Relaxed structures: F-43m ZnS(110) on F-43m AlSb(110)

4 cells of ZnS(110) on 3 of AlSb(110), with [1-10] along [1-1-2]; the film is strained by −0.6% and −0.6% in the plane and +0.5% along its normal. The learned potential PET-MAD placed the film on the substrate, for up to three pairs of terminations. DFT then relaxed up to 6 Å on each side of the interface, with the rest of the substrate held and the rest of the film rigid, and the same atoms of each slab alone.

The interface (33 Al, 40 S, 33 Sb and 40 Zn atoms), relaxed in r2SCAN+rVV10:
146
Lattice="4.3594 6.1652 0 -8.7189 6.1652 0 0 0 56" pbc="T T F"
Sb -2.184 1.735 7.263
Sb -6.543 7.9 7.263
Sb -2.184 7.9 7.263
Al -0.007 0.486 8.073
Al -4.366 6.652 8.073
Al -0.007 6.652 8.073
Al -2.177 3.056 9.591
Al -6.537 9.221 9.591
Al -2.177 9.221 9.591
Sb -4.357 4.606 9.729
Sb 0.002 4.606 9.729
Sb -4.357 10.772 9.729
Sb -2.178 1.57 11.844
Sb -6.538 7.736 11.844
Sb -2.178 7.736 11.844
Al -0.001 0.02 11.889
Al -4.36 6.186 11.889
Al -0.001 6.186 11.889
Al -2.18 3.083 14.046
Al 2.18 3.083 14.046
Sb -4.359 4.624 14.046
Sb 0 4.624 14.046
Al -2.18 9.248 14.046
Sb -4.359 10.789 14.046
Al 0 0 16.226
Sb -2.18 1.541 16.226
Al -4.359 6.165 16.226
Al 0 6.165 16.226
Sb -6.539 7.707 16.226
Sb -2.18 7.707 16.226
Al -2.18 3.083 18.405
Al 2.18 3.083 18.405
Sb -4.359 4.624 18.405
Sb 0 4.624 18.405
Al -2.18 9.248 18.405
Sb -4.359 10.789 18.405
Al 0 0 20.585
Sb -2.18 1.541 20.585
Al -4.359 6.165 20.585
Al 0 6.165 20.585
Sb -6.539 7.707 20.585
Sb -2.18 7.707 20.585
Al -2.18 3.083 22.765
Al 2.18 3.083 22.765
Sb -4.359 4.624 22.765
Sb 0 4.624 22.765
Al -2.18 9.248 22.765
Sb -4.359 10.789 22.765
Al 0.03 0.055 24.912
Sb -2.195 7.657 24.869
Sb 2.171 7.666 24.903
Al -4.362 6.13 24.957
Al -0.028 6.14 24.962
Sb -6.511 7.767 25.008
Sb -4.324 4.471 27.036
Al -2.199 9.211 26.987
Al -2.148 2.926 27.128
Al 2.164 3.37 27.066
Sb -4.261 10.846 27.065
Sb -0.125 4.69 27.219
Sb -6.418 7.704 28.95
Al -4.325 5.975 29.204
Sb -2.417 7.86 29.196
Al -8.521 6.109 29.312
Sb 2.311 7.455 29.271
Al -0.299 6.343 29.365
S -1.132 5.207 31.318
Zn -5.431 5.704 31.336
S -5.77 8.315 31.327
Zn -3.489 9.003 31.281
S -3.498 11.367 31.337
Zn -1.645 2.863 31.35
S 0.449 8.644 31.672
Zn 0.692 6.468 32.052
S -0.378 2.182 33.242
Zn 1.784 2.948 33.192
Zn 4.167 6.043 33.276
Zn -2.448 6.052 33.257
S 1.975 5.261 33.409
S -2.605 8.364 33.364
S -4.652 5.351 33.476
Zn -0.47 9.236 33.615
Zn -1.383 2.95 35.216
S -1.4 5.277 35.212
S -5.86 8.43 35.2
S -3.581 11.453 35.249
Zn 0.782 6.032 35.284
Zn -5.785 6.135 35.309
S 0.785 8.344 35.33
Zn -3.657 9.124 35.274
S -0.33 2.207 37.167
Zn 1.858 2.971 37.168
S -4.69 5.289 37.167
S 1.849 5.289 37.167
Zn -2.501 6.054 37.168
Zn 4.038 6.054 37.168
S -2.51 8.372 37.167
Zn -0.322 9.136 37.168
Zn -1.412 2.971 39.078
S -1.42 5.289 39.077
Zn -5.771 6.054 39.078
Zn 0.768 6.054 39.078
S -5.78 8.372 39.077
S 0.759 8.372 39.077
Zn -3.591 9.136 39.078
S -3.6 11.454 39.077
S -0.33 2.207 40.986
Zn 1.858 2.971 40.987
S -4.69 5.289 40.986
S 1.849 5.289 40.986
Zn -2.501 6.054 40.987
Zn 4.038 6.054 40.987
S -2.51 8.372 40.986
Zn -0.322 9.136 40.987
Zn -1.412 2.971 42.896
S -1.42 5.289 42.895
Zn -5.771 6.054 42.896
Zn 0.768 6.054 42.896
S -5.78 8.372 42.895
S 0.759 8.372 42.895
Zn -3.591 9.136 42.896
S -3.6 11.454 42.895
S -0.345 2.219 44.824
Zn 1.85 2.98 44.774
S -4.704 5.302 44.824
S 1.835 5.302 44.824
Zn -2.51 6.062 44.774
Zn 4.03 6.062 44.774
S -2.524 8.384 44.824
Zn -0.33 9.145 44.774
S -1.418 5.292 46.686
S -5.778 8.374 46.686
S 0.761 8.374 46.686
S -3.598 11.457 46.686
Zn -1.405 2.971 46.793
Zn -5.764 6.053 46.793
Zn 0.775 6.053 46.793
Zn -3.584 9.136 46.793
Zn 1.545 3.192 48.177
Zn -2.814 6.275 48.177
Zn 3.725 6.275 48.177
Zn -0.634 9.357 48.177
S -0.411 2.264 48.748
S -4.77 5.346 48.748
S 1.769 5.346 48.748
S -2.59 8.429 48.748

The strained slab of F-43m ZnS(110) alone (40 S and 40 Zn atoms), relaxed in r2SCAN+rVV10:
80
Lattice="4.3594 6.1652 0 -8.7189 6.1652 0 0 0 30.72" pbc="T T F"
S -1.499 5.352 6.641
S -5.858 8.435 6.645
S 0.68 8.435 6.643
S -3.679 11.517 6.644
Zn -1.725 3.2 7.215
Zn -6.085 6.282 7.216
Zn 0.455 6.283 7.216
Zn -3.905 9.365 7.215
Zn 1.863 2.971 8.601
Zn -2.496 6.052 8.6
Zn 4.043 6.053 8.601
Zn -0.316 9.135 8.601
S -0.331 2.21 8.708
S -4.691 5.292 8.708
S 1.848 5.293 8.709
S -2.51 8.374 8.708
Zn -1.423 2.98 10.617
S -1.439 5.303 10.572
Zn -5.783 6.062 10.617
Zn 0.756 6.062 10.618
S -5.798 8.385 10.572
S 0.742 8.384 10.572
Zn -3.603 9.145 10.617
S -3.619 11.468 10.572
S -0.332 2.206 12.499
Zn 1.857 2.971 12.5
S -4.691 5.289 12.499
S 1.848 5.289 12.499
Zn -2.503 6.054 12.5
Zn 4.036 6.054 12.5
S -2.512 8.371 12.499
Zn -0.323 9.136 12.5
Zn -1.413 2.971 14.409
S -1.422 5.289 14.408
Zn -5.772 6.054 14.409
Zn 0.767 6.054 14.409
S -5.781 8.371 14.408
S 0.758 8.371 14.408
Zn -3.593 9.136 14.409
S -3.601 11.454 14.408
S -0.332 2.206 16.317
Zn 1.857 2.971 16.318
S -4.691 5.289 16.317
S 1.848 5.289 16.317
Zn -2.503 6.054 16.318
Zn 4.036 6.054 16.318
S -2.512 8.371 16.317
Zn -0.323 9.136 16.318
Zn -1.413 2.971 18.227
S -1.422 5.289 18.226
Zn -5.772 6.054 18.227
Zn 0.767 6.054 18.227
S -5.781 8.371 18.226
S 0.758 8.371 18.226
Zn -3.593 9.136 18.227
S -3.601 11.454 18.226
Zn 1.848 2.979 20.105
Zn -2.511 6.062 20.105
Zn 4.028 6.062 20.105
Zn -0.331 9.145 20.105
S -0.346 2.219 20.155
S -4.705 5.301 20.155
S 1.834 5.301 20.155
S -2.526 8.384 20.155
S -1.42 5.292 22.017
S -5.779 8.374 22.017
S 0.76 8.374 22.017
S -3.6 11.457 22.017
Zn -1.406 2.97 22.124
Zn -5.765 6.053 22.124
Zn 0.774 6.053 22.124
Zn -3.586 9.136 22.124
Zn 1.544 3.192 23.508
Zn -2.816 6.275 23.508
Zn 3.724 6.275 23.508
Zn -0.636 9.357 23.508
S -0.412 2.264 24.079
S -4.771 5.346 24.079
S 1.768 5.346 24.079
S -2.592 8.429 24.079
